Relaxed structures: Ia-3 Pr2O3(110) on F-43m InP(110)

1 cell of Pr2O3(110) on 4 of InP(110), with [1-11] along [1-1-1]; the film is strained by +5.0% and +5.0% in the plane and −4.5% along its normal. The learned potential PET-MAD placed the film on the substrate, for up to three pairs of terminations. DFT then relaxed up to 6 Å on each side of the interface, with the rest of the substrate held and the rest of the film rigid, and the same atoms of each slab alone.

The interface (44 In, 60 O, 44 P and 40 Pr atoms), relaxed in r2SCAN+rVV10:
188
Lattice="8.3241 5.886 0 -8.3241 5.886 0 0 0 53.76" pbc="T T F"
P -2.083 4.235 6.718
P 2.079 4.235 6.718
P -2.083 10.121 6.718
P 2.079 10.121 6.718
In -4.165 5.468 7.379
In -0.003 5.468 7.379
In 4.159 5.468 7.379
In -0.003 11.354 7.379
In -2.079 2.93 8.938
In 2.084 2.93 8.938
In -2.079 8.816 8.938
In 2.084 8.816 8.938
P 0.002 1.466 9.038
P -4.16 7.352 9.038
P 0.002 7.352 9.038
P 4.164 7.352 9.038
P -2.08 4.383 11.072
P 2.082 4.383 11.072
In -4.16 5.865 11.132
In 0.002 5.865 11.132
In 4.164 5.865 11.132
P -2.08 10.269 11.072
P 2.082 10.269 11.072
In 0.002 11.752 11.132
P 0 1.472 13.178
In -2.081 2.943 13.178
In 2.081 2.943 13.178
P -4.162 7.357 13.178
P 0 7.358 13.178
P 4.162 7.357 13.178
In -2.081 8.829 13.178
In 2.081 8.829 13.178
In 0 0 15.259
P -6.243 4.414 15.259
P -2.081 4.415 15.259
P 2.081 4.415 15.259
P 6.243 4.414 15.259
In -4.162 5.886 15.259
In 0 5.886 15.259
In 4.162 5.886 15.259
P 0 1.472 17.34
In -2.081 2.943 17.34
In 2.081 2.943 17.34
P -4.162 7.357 17.34
P 0 7.358 17.34
P 4.162 7.357 17.34
In -2.081 8.829 17.34
In 2.081 8.829 17.34
In 0 0 19.421
P -6.243 4.414 19.421
P -2.081 4.415 19.421
P 2.081 4.415 19.421
P 6.243 4.414 19.421
In -4.162 5.886 19.421
In 0 5.886 19.421
In 4.162 5.886 19.421
P 0 1.472 21.503
In -2.081 2.943 21.503
In 2.081 2.943 21.503
P -4.162 7.357 21.503
P 0 7.358 21.503
P 4.162 7.357 21.503
In -2.081 8.829 21.503
In 2.081 8.829 21.503
In -0.003 0.002 23.594
P -6.238 4.435 23.557
P -2.08 4.412 23.568
P 2.077 4.409 23.573
In -4.145 5.909 23.624
In -0.012 5.894 23.592
In 4.162 5.87 23.567
P -2.081 10.29 23.579
In -2.073 2.91 25.617
In 2.121 2.893 25.614
P 4.136 7.37 25.613
In 2.045 8.82 25.603
P 0.024 1.446 25.698
P -0.045 7.35 25.692
In -2.093 8.92 25.728
P -4.114 7.312 25.787
In -0.013 5.598 27.552
In 4.102 5.803 27.604
P 2.107 4.279 27.729
In -4.155 5.521 27.679
In 0.07 11.596 27.696
P -2.055 4.157 27.806
P 2.067 10.089 27.771
P 6.219 4.433 27.858
O -0.015 6.471 29.469
O 3.995 6.901 29.47
O 0.163 0.914 29.616
O -4.223 6.381 29.645
Pr 2.42 2.176 29.708
Pr -2.104 1.814 29.767
Pr -2.096 7.837 29.769
Pr 1.685 8.081 29.981
O 4.386 3.23 30.366
O -0.351 9.132 30.392
O -2.027 3.556 31.263
O 1.743 3.536 31.401
Pr 3.863 5.178 31.378
Pr -0.078 5.136 31.539
O 2.231 9.909 31.519
Pr 0.014 11.015 31.558
O 6.075 6.369 31.685
Pr -3.911 5.099 31.764
O -1.965 6.64 31.833
O 1.886 6.665 31.872
Pr -1.827 2.239 33.337
O 4.133 3.975 33.376
O -0.279 9.422 33.4
O 0.271 0.834 33.493
O -4.568 6.707 33.471
Pr 2.004 8.54 33.525
Pr 2.014 2.583 33.554
O -3.958 3.537 33.667
O -0.161 3.948 33.653
Pr -2.444 8.165 33.664
O 2.117 6.729 35.115
O 5.988 6.762 35.205
Pr -0.346 11.051 35.211
O -2.014 6.396 35.301
Pr -4.241 5.214 35.415
Pr 4.083 5.215 35.415
O 1.846 9.925 35.532
O 2.175 3.671 35.623
Pr 0.19 5.27 35.622
O -2.286 9.59 35.715
O -0.028 0.607 37.145
O -4.484 6.896 37.134
Pr 2.248 8.161 37.105
Pr -2.179 1.943 37.3
O -3.934 3.698 37.284
O -0.4 3.7 37.328
Pr -2.196 7.772 37.313
Pr 1.731 2.25 37.502
O 4.02 6.494 37.468
O 0.158 6.909 37.477
O -2.046 9.59 38.903
Pr -4.503 5.234 39.001
O 1.826 9.553 38.995
O 2.156 4.043 39.077
Pr -0.078 5.223 39.2
Pr -0.08 11.102 39.197
O -2.322 6.393 39.323
Pr 4.346 5.197 39.399
O 6.341 6.763 39.403
O -6.44 6.728 39.493
O -0.32 3.529 40.92
O -4.181 3.932 40.933
Pr -1.892 8.186 40.896
Pr 2.031 2.663 41.083
O 0.234 6.735 41.074
O 3.773 6.728 41.118
Pr 2.016 8.49 41.099
Pr -2.409 2.271 41.291
O 4.323 3.535 41.261
O -0.137 9.831 41.257
O -6.219 6.746 42.739
Pr -0.362 5.185 42.821
O -2.327 6.774 42.812
O 6.33 6.42 42.94
Pr -4.215 5.218 43
Pr 4.096 5.225 43.012
O 1.865 4.051 43.085
O 2.176 9.577 43.225
Pr 0.239 11.176 43.173
O -2.276 3.687 43.283
Pr 2.275 2.345 44.773
O -0.028 6.537 44.786
O 3.842 6.861 44.832
O 4.348 3.705 44.883
Pr -2.168 7.871 44.965
Pr -2.175 1.897 45.065
O -4.246 6.476 45.087
O -0.353 9.663 45.079
O 0.174 0.934 45.186
Pr 1.81 8.292 45.312
O -2.229 3.817 46.42
O 1.751 3.847 46.438
Pr 3.711 5.324 46.596
O 2.173 10.201 46.694
Pr -0.025 5.362 46.761
O 6.066 6.01 46.784
Pr -0.097 11.135 46.763
Pr -3.854 5.236 46.948
O -2.044 6.71 46.965
O 1.864 6.681 47.025

The strained slab of Ia-3 Pr2O3(110) alone (60 O and 40 Pr atoms), relaxed in r2SCAN+rVV10:
100
Lattice="8.3241 5.886 0 -8.3241 5.886 0 0 0 30.72" pbc="T T F"
O -0.132 6.386 6.636
Pr 2.397 2.116 6.747
O 3.887 7.082 6.804
Pr -2.166 1.727 6.938
O 4.342 3.461 6.862
Pr -2.119 7.706 6.936
O 0.183 1.106 7.003
O -4.382 6.46 7.053
Pr 1.613 7.92 7.076
O -0.457 9.251 7.159
O -2.077 3.55 8.27
Pr 3.821 5.147 8.331
O 1.846 3.557 8.439
Pr -0.114 5.081 8.588
O 2.172 9.806 8.562
Pr 0.033 11.006 8.551
O 6.061 6.303 8.75
Pr -3.99 5.046 8.87
O -1.987 6.62 8.95
O 1.767 6.627 8.95
Pr -1.829 2.169 10.42
O 4.16 3.908 10.384
O -0.299 9.344 10.439
O 0.257 0.775 10.581
Pr 2.01 2.531 10.595
O -4.598 6.646 10.596
Pr 1.984 8.476 10.592
O -0.174 3.854 10.728
O -3.975 3.442 10.764
Pr -2.442 8.115 10.782
O 2.119 6.654 12.179
O 5.989 6.686 12.269
Pr -0.344 10.975 12.275
O -2.012 6.32 12.365
Pr -4.239 5.139 12.479
Pr 4.085 5.139 12.479
O 1.848 9.85 12.596
O 2.177 3.596 12.688
Pr 0.191 5.194 12.686
O -2.285 9.514 12.779
O -0.027 0.532 14.21
O -4.483 6.821 14.199
Pr 2.25 8.086 14.169
O -3.933 3.623 14.348
Pr -2.178 1.867 14.365
O -0.398 3.624 14.393
Pr -2.194 7.697 14.378
O 4.021 6.419 14.532
O 0.159 6.834 14.541
Pr 1.732 2.175 14.567
O -2.045 9.515 15.967
O 2.157 3.967 16.142
Pr -4.501 5.159 16.065
O 1.827 9.478 16.06
Pr -0.077 5.147 16.265
Pr -0.078 11.027 16.262
O -2.321 6.317 16.387
Pr 4.348 5.122 16.464
O 6.343 6.687 16.468
O -6.439 6.653 16.557
O -0.318 3.454 17.985
O -4.179 3.857 17.997
Pr -1.89 8.111 17.96
Pr 2.032 2.588 18.147
O 0.236 6.659 18.138
O 3.774 6.653 18.183
Pr 2.018 8.414 18.163
O 4.324 3.46 18.325
O -0.135 9.755 18.321
Pr -2.407 2.196 18.356
O -6.217 6.671 19.803
Pr -0.36 5.11 19.886
O -2.326 6.698 19.876
O 6.332 6.344 20.005
O 1.867 3.975 20.149
Pr -4.213 5.143 20.065
Pr 4.098 5.15 20.076
Pr 0.241 11.101 20.238
O -2.274 3.611 20.348
O 2.178 9.501 20.289
Pr 2.277 2.27 21.837
O 4.349 3.629 21.948
O -0.026 6.461 21.851
O 3.843 6.785 21.896
Pr -2.167 7.796 22.03
Pr -2.173 1.822 22.129
O -0.351 9.588 22.143
O -4.244 6.401 22.151
O 0.176 0.859 22.25
Pr 1.812 8.217 22.376
O -2.227 3.741 23.485
O 1.752 3.771 23.503
Pr 3.713 5.249 23.66
Pr -0.024 5.287 23.826
O 6.068 5.935 23.849
O 2.175 10.126 23.758
Pr -0.096 11.06 23.827
Pr -3.853 5.16 24.013
O -2.043 6.635 24.029
O 1.866 6.606 24.09

The interface (44 In, 60 O, 44 P and 40 Pr atoms), relaxed in r2SCAN+rVV10:
188
Lattice="8.3241 5.886 0 -8.3241 5.886 0 0 0 53.76" pbc="T T F"
P -2.083 4.235 6.697
P 2.079 4.235 6.697
P -2.083 10.121 6.697
P 2.079 10.121 6.697
In -4.165 5.468 7.358
In -0.003 5.468 7.358
In 4.159 5.468 7.358
In -0.003 11.354 7.358
In -2.079 2.93 8.918
In 2.084 2.93 8.918
In -2.079 8.816 8.918
In 2.084 8.816 8.918
P 0.002 1.466 9.018
P -4.16 7.352 9.018
P 0.002 7.352 9.018
P 4.164 7.352 9.018
P -2.08 4.383 11.051
P 2.082 4.383 11.051
In -4.16 5.865 11.111
In 0.002 5.865 11.111
In 4.164 5.865 11.111
P -2.08 10.269 11.051
P 2.082 10.269 11.051
In 0.002 11.752 11.111
P 0 1.472 13.158
In -2.081 2.943 13.158
In 2.081 2.943 13.158
P -4.162 7.357 13.158
P 0 7.358 13.158
P 4.162 7.357 13.158
In -2.081 8.829 13.158
In 2.081 8.829 13.158
In 0 0 15.239
P -6.243 4.414 15.239
P -2.081 4.415 15.239
P 2.081 4.415 15.239
P 6.243 4.414 15.239
In -4.162 5.886 15.239
In 0 5.886 15.239
In 4.162 5.886 15.239
P 0 1.472 17.32
In -2.081 2.943 17.32
In 2.081 2.943 17.32
P -4.162 7.357 17.32
P 0 7.358 17.32
P 4.162 7.357 17.32
In -2.081 8.829 17.32
In 2.081 8.829 17.32
In 0 0 19.401
P -6.243 4.414 19.401
P -2.081 4.415 19.401
P 2.081 4.415 19.401
P 6.243 4.414 19.401
In -4.162 5.886 19.401
In 0 5.886 19.401
In 4.162 5.886 19.401
P 0 1.472 21.482
In -2.081 2.943 21.482
In 2.081 2.943 21.482
P -4.162 7.357 21.482
P 0 7.358 21.482
P 4.162 7.357 21.482
In -2.081 8.829 21.482
In 2.081 8.829 21.482
P 2.092 4.413 23.544
P 6.236 4.414 23.546
In -4.173 5.856 23.524
In -0.007 0.005 23.579
P -2.072 4.404 23.569
In 0.014 5.88 23.563
In 4.169 5.908 23.584
P 2.07 10.278 23.58
In 2.011 2.984 25.645
P -4.214 7.371 25.6
In -2.066 8.778 25.582
P -0.015 1.425 25.716
In -2.051 2.973 25.689
P 0.013 7.332 25.652
P 4.202 7.343 25.697
In 2.091 8.791 25.666
In -4.184 5.462 27.22
In 4.202 5.58 27.574
In -0.064 11.428 27.594
In 0.032 5.834 27.732
P 2.042 4.334 27.76
P -2.092 10 27.76
P -2.058 4.376 27.857
P 2.086 10.123 27.881
O -0.146 0.533 29.512
O 4.292 6.465 29.476
O 0.069 6.881 29.596
Pr 1.695 2.086 29.749
Pr -2.211 7.864 29.942
Pr -2.119 2.042 29.955
Pr 2.418 7.871 30.074
O 3.938 2.819 30.27
O -3.977 3.246 30.473
O -0.05 3.267 30.509
Pr 4.378 4.847 31.403
O -2.349 6.179 31.542
O -6.282 6.563 31.564
O -1.79 9.326 31.623
Pr -0.04 5.322 31.655
Pr -0.01 11.141 31.671
O 2.292 6.217 31.796
O 1.681 9.38 31.792
Pr -4.511 4.91 31.938
O 6.159 6.533 31.854
O 0.074 3.534 33.375
O 3.957 3.586 33.404
Pr -2.435 7.826 33.451
Pr 2.025 2.028 33.611
O -4.056 3.147 33.574
Pr 2.049 7.86 33.645
O -0.198 6.672 33.715
O 0.143 0.43 33.806
Pr -1.825 2.016 33.822
O -4.308 6.384 33.934
Pr 0.229 4.905 35.34
O -2.06 9.159 35.377
O 1.801 9.562 35.365
Pr -4.173 4.542 35.527
Pr 4.137 4.601 35.543
O 2.354 6.356 35.518
O 5.893 6.363 35.562
O 1.984 3.26 35.701
O -1.881 3.67 35.705
Pr -0.288 10.82 35.735
O -4.087 6.362 37.129
O -0.216 6.329 37.218
Pr 1.775 7.926 37.225
O 0.106 0.809 37.315
Pr -2.12 1.991 37.429
Pr -2.121 7.876 37.429
O -4.357 3.166 37.545
Pr 2.31 1.935 37.636
O 4.296 3.534 37.637
O -0.166 9.387 37.729
Pr -3.955 4.93 39.119
O 5.96 6.195 39.148
O 2.092 6.598 39.159
O -1.814 3.506 39.298
O 1.721 3.505 39.342
Pr -0.059 5.262 39.314
Pr -0.075 11.205 39.327
Pr 3.851 4.955 39.516
O -6.046 6.182 39.491
O -2.184 6.597 39.482
O 0.074 9.387 40.917
Pr -2.382 1.971 41.014
O -4.378 3.538 41.009
O 4.276 3.162 41.091
Pr 2.042 1.982 41.214
Pr 2.041 7.874 41.211
O -0.202 0.812 41.337
O 0.138 6.328 41.417
Pr -1.857 7.894 41.413
O 4.004 6.362 41.507
Pr 0.232 10.78 42.946
O -2.044 3.281 42.999
O 1.792 3.659 42.972
Pr 4.158 4.548 43.118
Pr -4.215 4.617 43.124
O -2.427 6.335 43.137
O -5.957 6.353 43.094
Pr -0.336 4.943 43.287
O 1.976 9.105 43.316
O -1.898 9.513 43.277
O -0.181 0.476 44.812
O 4.339 6.359 44.803
Pr 1.821 2.056 44.883
O 0.054 6.654 45.021
Pr -2.09 2.026 45.141
O 3.969 3.234 45.164
Pr -2.212 7.873 45.176
O -4.056 3.571 45.3
Pr 2.282 7.849 45.377
O -0.115 3.582 45.474
O -1.742 9.618 46.592
Pr 4.489 5.065 46.701
O -6.079 6.512 46.665
O -2.356 5.983 46.769
Pr -0.069 11.136 46.832
Pr -0.03 5.356 46.884
O 1.788 9.528 46.856
Pr -4.56 4.965 47.048
O 2.21 5.915 46.962
O 6.243 6.605 47.063

The strained slab of Ia-3 Pr2O3(110) alone (60 O and 40 Pr atoms), relaxed in r2SCAN+rVV10:
100
Lattice="8.3241 5.886 0 -8.3241 5.886 0 0 0 30.72" pbc="T T F"
O 4.281 6.37 6.634
O -0.146 0.432 6.7
Pr 1.619 1.959 6.816
O 0.111 7.072 6.931
Pr -2.173 1.802 6.997
O 3.925 2.851 7.034
Pr -2.103 7.801 6.999
Pr 2.438 7.717 7.14
O -3.958 3.343 7.237
O -0.038 3.351 7.31
Pr 4.347 4.771 8.366
O -2.365 6.189 8.517
Pr -0.027 5.321 8.631
O -6.253 6.555 8.608
O -1.831 9.301 8.645
Pr -0.008 11.074 8.719
O 1.762 9.355 8.823
Pr -4.497 4.815 8.928
O 2.307 6.161 8.87
O 6.143 6.487 8.928
O 0.086 3.467 10.373
O 3.947 3.496 10.441
Pr -2.453 7.787 10.49
O -4.037 3.099 10.564
Pr 2.031 1.97 10.675
O -0.205 6.633 10.749
Pr 2.03 7.817 10.679
O 0.151 0.389 10.86
Pr -1.809 1.969 10.861
O -4.281 6.314 10.954
Pr 0.225 4.861 12.367
O -2.063 9.115 12.404
O 1.798 9.518 12.391
O 2.351 6.313 12.544
Pr -4.176 4.498 12.553
Pr 4.133 4.558 12.57
O 5.89 6.319 12.589
O 1.981 3.217 12.727
O -1.884 3.626 12.732
Pr -0.291 10.776 12.762
O -4.09 6.318 14.155
O -0.219 6.285 14.245
O 0.103 0.765 14.341
Pr 1.772 7.883 14.251
Pr -2.124 1.947 14.456
Pr -2.124 7.832 14.455
O -4.36 3.122 14.572
Pr 2.307 1.892 14.662
O 4.292 3.49 14.664
O -0.169 9.344 14.755
Pr -3.959 4.886 16.145
O 5.957 6.151 16.175
O 2.089 6.554 16.186
O -1.817 3.463 16.324
Pr -0.062 5.219 16.341
O 1.718 3.462 16.369
Pr -0.078 11.161 16.354
Pr 3.848 4.911 16.543
O -6.049 6.138 16.518
O -2.187 6.553 16.509
O 0.071 9.343 17.944
Pr -2.386 1.927 18.041
O -4.381 3.494 18.036
O 4.273 3.119 18.118
Pr 2.039 1.938 18.241
Pr 2.038 7.831 18.238
O -0.205 0.769 18.364
O 0.135 6.284 18.444
Pr -1.861 7.85 18.44
O 4.001 6.319 18.534
O -2.047 3.237 20.026
O 1.789 3.615 19.999
Pr 0.229 10.736 19.973
Pr 4.155 4.505 20.145
O -5.96 6.309 20.121
Pr -4.218 4.573 20.151
O -2.43 6.291 20.164
Pr -0.339 4.899 20.314
O 1.973 9.061 20.343
O -1.901 9.469 20.304
O -0.184 0.432 21.839
O 4.336 6.315 21.83
Pr 1.818 2.013 21.91
O 0.051 6.61 22.047
Pr -2.093 1.982 22.168
O 3.966 3.191 22.191
Pr -2.215 7.83 22.203
O -4.059 3.528 22.327
Pr 2.279 7.805 22.403
O -0.118 3.538 22.501
O -1.745 9.575 23.619
Pr 4.486 5.022 23.728
O -6.082 6.468 23.691
O -2.359 5.939 23.795
Pr -0.033 5.312 23.911
O 1.785 9.484 23.882
Pr -0.072 11.092 23.859
O 2.207 5.871 23.988
Pr -4.563 4.921 24.075
O 6.24 6.561 24.09
